Relaxed structures: amorphous Si63Al37 oxynitride with 61% N

A learned potential made each cell by melting and quenching, and DFT then relaxed it at 0 K.

A cell of the glass, with its volume free (Al15N35O22Si26), relaxed in r2SCAN+rVV10:
98
Lattice="10.4357 0 0 0 10.4357 0 0 0 10.4357" pbc="T T T"
Si 4.719 1.819 0.015
Al 1.641 2.356 0.048
N 5.621 3.222 0.036
Al 8.664 7.992 0.03
N 10.063 9.377 0.008
Si 5.068 4.855 0.102
N 2.536 8.978 0.057
Al 1.257 10.255 0.208
Al 7.416 2.614 0.272
O 8.561 1.316 0.395
Si 7.885 5.388 0.516
Si 5.88 9.403 0.608
O 3.244 2.008 0.729
Si 8.876 10.319 0.822
O 6.345 5.726 0.92
O 8.9 6.548 0.88
N 5.468 0.614 1.036
O 8.335 3.946 1.089
N 7.578 9.194 1.055
N 3.919 5.376 1.243
Al 2.11 5.776 1.246
N 0.996 1.283 1.4
N 4.901 8.273 1.454
Si 3.245 8.732 1.583
O 6.971 2.382 2.22
Si 4.571 6.696 2.165
O 0.927 4.959 2.294
Al 2.746 1.26 2.522
N 2.787 7.299 2.462
O 2.822 9.976 2.465
O 9.351 10.392 2.465
Si 5.78 1.247 2.728
Si 10.424 1.228 2.757
Al 7.745 9.449 2.987
O 9.56 2.536 3.129
Si 8.117 3.404 3.06
N 4.279 1.779 3.423
N 8.641 5.084 3.382
Si 10.366 5.371 3.523
Al 7.363 6.408 3.579
N 5.502 6.519 3.609
N 6.504 0.073 3.727
N 8.207 7.952 3.734
N 0.368 7.017 3.939
N 1.182 1.098 4.024
Si 2.065 7.276 4.07
O 4.921 4.134 4.299
O 7.372 3.151 4.446
N 2.871 5.939 4.74
Si 9.564 7.941 4.738
Si 4.2 2.786 4.822
Si 4.596 5.642 4.786
N 0.358 4.526 5.114
N 10.068 9.581 5.135
Si 1.267 10.109 5.084
Al 0.948 2.639 5.155
N 2.237 8.63 5.155
N 2.645 3.223 5.345
Al 6.444 10.399 5.562
Si 2.065 4.788 5.72
Al 7.005 2.867 6.061
N 9.052 6.976 6.108
O 7.67 1.219 6.164
N 5.17 2.262 6.215
Al 8.966 0.07 6.342
Al 9.449 5.202 6.345
N 4.887 5.69 6.431
O 7.68 9.231 6.352
N 1.994 0.102 6.682
O 0.325 2.149 6.71
N 5.121 9.998 6.804
N 7.689 4.411 6.914
Si 2.295 8.794 6.911
Si 8.035 7.827 7.155
Si 4.732 1.078 7.315
N 2.215 5.257 7.409
O 6.52 7.311 7.525
Si 0.823 0.944 7.669
Al 6.262 5.491 7.676
Si 3.787 5.943 7.696
N 9.817 0.114 7.91
N 3.48 7.79 7.921
Al 5.247 8.569 7.961
N 10.05 4.809 8.092
N 1.106 8.438 8.146
Si 8.528 4.149 8.415
N 8.717 8.073 8.668
Si 10.045 9.092 8.659
Si 1.144 5.084 8.792
O 4.415 1.338 8.871
O 8.056 2.78 9.026
N 4.845 5.457 8.951
O 1.432 1.08 9.229
O 7.686 5.311 9.312
Si 2.208 7.806 9.301
O 5.771 9.167 9.474
O 1.468 3.861 9.818
N 1.649 6.344 9.921

A cell of the glass, with its volume free (Al15N35O22Si26), relaxed in r2SCAN+rVV10:
98
Lattice="10.2012 0 0 0 10.2012 0 0 0 10.2012" pbc="T T T"
Si 9.119 2.09 0.081
Si 3.947 8.069 0.306
O 9.576 0.551 0.358
Si 3.777 2.602 0.425
O 6.191 4.895 0.367
N 2.832 6.787 0.394
Si 9.26 9.158 0.413
Si 9.843 4.81 0.506
N 7.436 2.089 0.563
N 0.65 8.479 0.668
Si 1.665 9.881 0.71
N 10.169 3.187 0.89
O 5.37 7.937 1.072
Si 6.488 9.156 1.135
O 3.23 9.32 1.237
Si 3.043 5.269 1.264
O 9.425 5.862 1.601
N 8.096 8.599 1.571
N 1.375 0.733 1.902
Si 5.997 4.941 1.935
N 3.361 2.298 1.974
Al 1.391 2.733 2.08
Si 6.889 1.975 2.204
N 4.42 5.59 2.24
N 5.815 0.212 2.273
Al 3.828 0.53 2.291
N 1.753 4.778 2.307
Al 8.483 6.982 2.418
N 5.95 3.356 2.665
N 6.964 6.085 2.884
Si 1.389 0.506 3.538
N 7.969 1.659 3.463
Si 1.465 5.739 3.682
Si 4.382 6.49 3.674
N 1.006 2.138 3.862
O 4.87 8.085 3.853
Al 6.087 9.432 3.856
O 2.99 10.189 3.922
O 2.771 6.697 3.958
N 0.033 6.767 4.146
N 0.267 9.664 4.204
Al 4.982 3.485 4.315
Al 8.951 0.466 4.424
Si 6.959 5.551 4.498
O 7.729 9.187 4.551
N 8.192 4.372 4.718
N 5.171 5.376 4.837
Si 7.841 2.692 4.877
O 3.378 2.849 4.994
Si 1.706 3.046 5.007
N 1.223 4.695 5.086
Si 0.463 8.23 5.061
O 5.303 10.137 5.239
Al 9.594 5.311 5.302
Al 3.653 9.119 5.309
N 6.201 2.718 5.422
N 7.163 6.74 5.715
N 8.989 1.735 5.823
O 1.939 8.352 5.882
Si 7.797 8.256 5.965
O 4.225 7.715 6.338
N 9.489 8.204 6.35
Al 5.454 6.452 6.467
N 1.46 2.653 6.747
Si 5.701 0.2 6.843
Al 3.35 2.142 6.751
Al 1.334 4.598 7
N 3.843 0.355 7.104
Si 10.082 1.704 7.129
Si 6.02 3 7.101
O 9.764 4.858 7.12
N 6.796 9.046 7.112
O 0.431 0.186 7.405
N 4.396 3.367 7.495
Al 2.86 7.597 7.49
O 2.535 5.716 7.621
N 6.424 1.446 7.703
N 7.097 4.18 7.711
Si 10.134 8.881 7.781
Si 8.69 3.982 8.131
O 5.122 5.925 8.132
O 1.206 7.869 8.358
N 9.375 2.458 8.525
Al 3.86 4.764 8.466
Si 7.292 8.631 8.704
Si 3.562 0.121 8.828
N 3.778 8.621 8.927
Al 6.689 5.46 9.036
O 7.163 7.089 9.003
N 8.981 8.82 8.965
O 2.038 0.372 9.466
Al 6.317 1.274 9.509
O 8.626 4.788 9.56
N 4.444 1.325 9.766
O 0.694 5.678 9.762
N 6.584 9.705 9.777
Si 1.279 7.166 9.959
N 3.371 4.157 10.147

A cell of the glass, with its volume free (Al16N36O24Si27), relaxed in r2SCAN+rVV10:
103
Lattice="10.5965 0 0 0 10.5965 0 0 0 10.5965" pbc="T T T"
N 7.943 2.525 0.043
O 3.019 3.668 0.012
Al 1.658 5.19 0.286
Al 6.614 5.912 0.363
N 3.637 5.953 0.447
N 0.425 1.648 0.575
N 5.763 4.169 0.591
N 8.367 6.61 0.56
O 4.264 8.49 0.572
N 1.766 9.468 0.573
Si 0.663 8.185 0.678
N 5.793 1.022 0.837
Al 7.748 0.743 0.854
Al 9.819 3.062 0.948
O 1.293 6.746 0.901
Si 4.101 4.398 1.015
Al 1.771 0.593 1.241
O 0.506 4.296 1.452
Si 4.243 7.162 1.494
N 5.794 6.632 1.842
Si 8.825 7.573 1.899
N 3.205 1.402 1.962
N 10.328 8.306 2.152
Si 4.749 0.801 2.288
O 8.651 3.545 2.307
N 7.607 8.666 2.468
N 8.03 0.841 2.652
N 3.562 4.333 2.67
O 4.543 9.803 2.684
O 8.168 6.36 3.05
Si 6.701 7.324 3.021
N 3.535 7.283 3.068
Al 7.208 2.418 3.247
Al 0.818 4.452 3.191
Al 3.047 2.582 3.306
Si 8.492 4.741 3.454
Si 3.424 8.935 3.53
N 5.47 1.748 3.563
Si 7.993 9.993 3.564
Si 0.289 8.835 3.736
N 1.856 9.648 3.715
Si 3.469 5.664 3.795
O 1.371 2.977 3.959
O 9.976 4.98 4.002
N 7.133 4.067 4.178
O 1.843 5.536 4.21
N 9.452 9.653 4.375
O 6.166 7.242 4.511
O 6.802 9.803 4.702
N 3.231 1.621 4.995
N 0.25 7.748 5.053
O 4.053 9.313 5.061
Si 4.922 1.725 5.241
N 4.412 5.279 5.228
Al 2.484 10.514 5.322
Si 6.054 4.456 5.489
Al 0.775 6.127 5.6
Al 1.791 2.564 5.676
Si 9.55 8.608 5.78
Si 5.594 9.629 5.812
Si 6.775 7.146 6.037
O 0.888 1.128 6.151
N 5.538 3.024 6.153
N 8.452 7.364 6.178
N 5.363 0.544 6.44
N 6.943 5.495 6.539
Si 3.365 5.255 6.609
N 2.371 6.645 6.582
O 2.405 3.893 6.69
N 10.229 5.029 6.663
Si 8.68 5.809 6.934
N 5.859 8.303 6.875
N 2.022 9.599 6.881
N 9.794 9.59 7.134
Si 0.608 10.492 7.201
Al 6.137 1.89 7.446
Si 2.485 8.089 7.386
O 7.857 1.923 7.738
O 3.947 5.076 8.183
Si 10.373 4.633 8.389
O 2.065 2.162 8.706
N 8.959 5.686 8.673
Al 6.322 8.348 8.664
O 0.365 0.339 8.784
Al 2.635 3.798 8.787
N 3.171 8.011 8.903
O 8.051 8.261 8.92
Al 9.431 9.545 8.941
N 10.023 2.931 9.029
Si 8.589 1.957 9.14
N 1.23 4.948 9.14
N 5.473 2.059 9.151
Al 4.114 6.459 9.337
O 5.961 9.889 9.308
Si 0.71 1.823 9.496
O 5.865 6.793 9.502
Si 9 7.08 9.657
O 8.597 0.322 9.82
Si 5.128 0.541 9.836
O 3.578 0.084 9.856
N 10.272 8.195 9.896
Si 3.117 9.15 10.21
Si 6.211 2.685 10.563

A cell of the glass, with its volume free (Al15N35O22Si26), relaxed in r2SCAN+rVV10:
98
Lattice="10.38 0 0 0 10.38 0 0 0 10.38" pbc="T T T"
O 1.035 5.163 0.118
N 9.586 0.86 0.192
O 4.545 9.232 0.162
O 5.89 4.311 0.345
N 1.582 2.409 0.354
Al 9.775 5.768 0.451
Al 2.658 5.931 0.532
O 1.805 7.678 0.552
Si 8.345 10.136 0.638
O 8.114 5.138 0.708
Al 5.361 7.827 0.757
Si 3.365 2.569 0.86
N 3.389 4.267 0.992
N 6.583 0.251 1.058
Si 0.55 1.313 1.198
O 1.491 0.042 1.542
Si 4.849 4.904 1.509
N 4.214 6.535 1.462
O 9.846 6.942 1.651
Al 1.581 8.761 1.98
N 8.331 9.155 2.087
Al 7.511 4.291 2.226
Al 6.152 1.643 2.34
N 4.388 2.187 2.292
N 7.674 2.497 2.339
N 5.662 8.317 2.547
O 10.366 2.026 2.58
Si 6.758 9.531 2.558
N 5.932 4.966 2.839
Si 9.222 7.849 2.825
Si 4.314 7.363 2.985
N 2.727 7.969 3.128
O 0.229 8.751 3.169
Si 9.023 2.546 3.344
O 8.87 4.236 3.477
O 2.358 3.555 3.593
O 6.737 0.357 3.736
Si 3.705 2.707 3.773
N 8.528 7.005 4.104
O 3.463 1.316 4.545
Si 5.49 5.064 4.49
O 0.38 5.366 4.567
N 4.446 6.593 4.565
O 4.6 3.695 4.742
Si 2.53 7.875 4.785
N 9.036 1.803 4.926
Al 8.724 5.344 4.889
Al 0.194 9.262 4.863
Al 1.612 4.174 5.003
Si 7.887 0.495 5.142
N 8.89 9.552 5.211
O 1.193 0.302 5.4
N 3.466 9.106 5.453
N 6.799 4.965 5.609
N 1.049 7.814 5.604
Al 8.121 7.965 5.589
Si 2.952 0.333 5.675
O 6.461 8.429 5.679
Al 4.847 7.937 5.81
O 0.956 2.87 5.888
Si 0.07 1.573 6.01
Si 0.646 6.206 5.974
N 2.119 5.438 6.374
N 6.92 0.566 6.493
N 9.498 5.754 6.664
N 3.408 0.845 7.203
Si 6.139 4.453 7.159
Al 6.582 9.303 7.341
N 5.48 2.907 7.514
O 8.08 8.175 7.498
N 10.249 1.04 7.613
N 4.761 5.495 7.553
N 4.848 8.347 7.653
Si 6.466 1.552 7.776
Si 3.031 5.211 7.769
Si 9.09 5.016 8.133
Si 3.999 9.863 8.095
Al 3.855 2.368 8.284
N 7.399 4.804 8.347
Al 0.923 10.144 8.296
N 5.657 0.152 8.606
N 2.605 3.763 8.566
Si 4.79 6.889 8.552
N 0.324 8.423 8.665
O 7.639 1.897 8.815
Si 9.085 8.052 8.79
N 2.542 9.483 8.848
Al 9.334 1.917 8.977
N 9.974 3.744 8.954
N 3.001 6.607 8.991
O 9.219 6.419 9.24
Si 1.891 8.006 9.301
Si 1.227 3.686 9.606
N 6.046 6.821 9.745
O 8.248 8.998 9.823
Si 6.871 5.301 9.892
N 4.209 1.671 10.054
Si 5.227 0.314 10.271

A cell of the glass, with its volume free (Al15N35O22Si26), relaxed in r2SCAN+rVV10:
98
Lattice="10.2966 0 0 0 10.2966 0 0 0 10.2966" pbc="T T T"
N 2.718 5.812 0.018
Al 0.993 3.027 0.052
N 5.64 6.458 0.299
O 8.883 0.34 0.539
N 1.186 9.656 0.459
Si 0.148 0.662 0.551
Si 7.368 0.173 1.016
N 7.431 4.402 1.084
N 3.826 0.504 1.303
N 6.407 1.633 1.271
Al 3.014 4.457 1.335
N 0.541 7.012 1.342
Si 4.745 1.875 1.367
Si 6.582 5.888 1.527
N 0.774 1.903 1.652
Si 1.209 8.544 1.76
N 4.462 3.435 1.854
Si 7.21 2.975 2.019
O 2.861 8.353 2
O 7.751 6.761 2.253
O 8.525 2.143 2.393
Si 3.845 9.548 2.526
O 7.642 9.728 2.451
Al 0.462 5.737 2.693
Si 9.999 2.656 2.764
N 2.146 5.002 2.815
N 5.299 8.729 2.838
O 9.832 4.242 2.858
O 5.51 5.847 2.916
N 0.733 9.398 3.206
Al 1.66 0.982 3.495
O 6.604 3.304 3.525
Al 4.974 4.122 3.479
Si 6.641 9.429 3.682
Si 5.259 7.317 3.796
Si 8.063 6.683 3.859
N 3.324 0.032 3.961
O 2.393 2.528 4.001
N 9.742 6.902 4.059
O 0.059 1.818 4.156
Si 2.339 4.142 4.29
Si 0.077 8.521 4.488
O 7.644 5.373 4.647
N 6.904 7.851 4.563
N 6.255 0.445 4.671
Si 4.536 0.723 4.945
O 4.829 2.352 4.901
N 3.916 4.594 4.907
N 4.056 7.261 4.854
Al 6.872 2.266 5.091
O 9.321 9.475 5.339
N 1.024 4.423 5.352
Al 10.291 2.925 5.564
Al 0.223 5.988 5.599
Si 2.849 7.931 5.62
O 8.5 3.025 5.692
N 1.141 7.681 5.68
Si 4.514 3.565 6.074
Al 7.683 4.682 6.242
O 4 0.641 6.458
N 6.228 3.442 6.575
Al 6.886 7.729 6.558
O 9.291 5.485 6.876
O 0.305 2.015 7.05
Si 9.145 9.546 7.018
O 6.73 6.036 7.11
N 2.999 8.498 7.148
N 8.564 7.983 7.334
N 3.594 3.193 7.446
N 5.835 8.845 7.602
N 0.405 9.778 7.649
N 8.048 0.428 7.656
Al 1.283 8.209 7.654
Si 3.939 1.528 7.825
Si 1.107 0.929 8.113
Si 9.193 6.639 8.107
Si 4.329 8.155 8.084
Al 9.058 1.901 8.193
Si 6.339 2.984 8.291
N 4.358 6.397 8.375
Si 6.545 10.214 8.416
N 5.573 1.426 8.485
N 2.688 0.839 8.696
N 0.487 6.885 8.697
N 7.988 3.237 8.837
Al 3.612 4.502 8.841
Al 6.108 5.898 8.815
O 5.493 4.165 9.089
O 8.133 5.925 9.256
N 0.198 1.646 9.409
N 3.833 8.535 9.69
Si 8.549 4.444 9.996
O 6.694 9.765 10.013
O 2.689 3.391 10.123
Si 4.048 6.913 10.081
N 10.276 4.582 10.218
Si 0.929 6.147 10.202
Al 2.916 10.015 10.16

A cell of the glass, with its volume free (Al16N36O24Si27), relaxed in r2SCAN+rVV10:
103
Lattice="10.5696 0 0 0 10.5696 0 0 0 10.5696" pbc="T T T"
O 1.095 4.379 0.055
Al 4.862 5.734 0.09
Al 6.467 3.651 0.346
N 4.972 7.519 0.302
N 6.444 0.599 0.442
Al 7.813 10.044 0.705
O 8.033 3.445 1.04
N 3.028 2.704 1.15
Si 1.523 3.499 1.329
O 1.228 6.936 1.319
N 9.344 10.511 1.477
Si 10.354 9.168 1.572
N 0.162 2.638 1.696
N 5.312 4.649 1.666
Si 5.213 8.286 1.795
Al 0.199 0.908 1.894
Al 5.701 0.164 2.032
Si 9.296 3.524 2.051
N 6.878 8.965 2.058
N 4.225 9.668 2.078
N 1.241 9.968 2.081
O 9.89 5.073 2.186
N 9.52 7.881 2.309
Si 0.02 6.547 2.365
Al 3.843 3.665 2.516
O 2.072 4.474 2.588
O 7.456 6.354 2.721
Si 5.972 5.735 2.883
N 4.99 7.105 2.985
Si 2.738 9.78 2.955
Si 7.955 7.922 3.079
N 6.145 1.384 3.239
N 8.881 2.863 3.58
N 2.626 8.349 3.909
O 2.847 0.446 4.017
Si 7.694 1.719 3.969
N 0.63 6.535 3.969
Si 1.677 5.163 4.112
N 4.088 3.057 4.206
Si 3.846 7.193 4.198
O 8.145 0.225 4.42
O 5.883 5.064 4.409
N 3.228 5.658 4.486
Si 5.254 1.953 4.561
N 8.115 8.103 4.847
Si 1.303 7.868 4.871
Al 9.652 3.778 5.063
N 0.913 4.017 5.065
N 6.877 2.599 5.239
O 8.277 5.065 5.197
Al 4.213 4.442 5.427
O 0.421 9.168 5.399
Si 6.863 4.312 5.507
O 4.553 7.581 5.621
Si 7.919 9.672 5.599
Al 2.901 0.724 5.725
Al 8.577 6.662 6.04
N 4.792 1.238 6.135
O 6.412 9.678 6.323
N 1.914 7.354 6.432
N 1.643 1.774 6.543
Si 1.688 3.468 6.481
O 9.216 3.172 6.632
O 10.155 6.064 6.602
O 3.156 4.109 6.784
N 5.738 4.139 6.797
Si 3.483 7.963 6.792
N 3.413 9.721 6.81
N 8.995 10.277 6.797
Al 6.234 2.274 6.936
Si 10.497 9.576 6.926
Si 5.074 10.304 6.995
O 7.528 6.412 7.432
Si 0.653 6.877 7.5
N 10.193 8.21 7.908
N 0.92 3.845 8.029
O 1.009 10.38 7.964
Si 9.772 3.404 8.134
O 4.207 7.446 8.139
Si 1.068 1.58 8.182
Al 8.633 0.628 8.333
N 7.013 1.409 8.283
Al 5.002 4.271 8.465
N 10.014 1.809 8.742
Al 2.817 10.349 8.662
N 4.897 10.293 8.777
O 8.832 4.497 8.892
Si 7.76 5.753 8.893
N 1.341 6.434 8.98
N 2.478 1.543 9.208
Si 1.757 4.834 9.216
Si 9.324 8.307 9.347
Si 5.896 1.012 9.502
N 3.465 4.516 9.549
Al 4.434 8.518 9.494
O 8.39 9.661 9.524
N 6.309 5.086 9.612
N 5.143 2.594 9.716
O 8.487 6.981 9.766
O 2.68 8.943 9.777
Si 3.446 2.689 10.072
Al 1.516 7.679 10.317
O 10.529 8.61 10.489
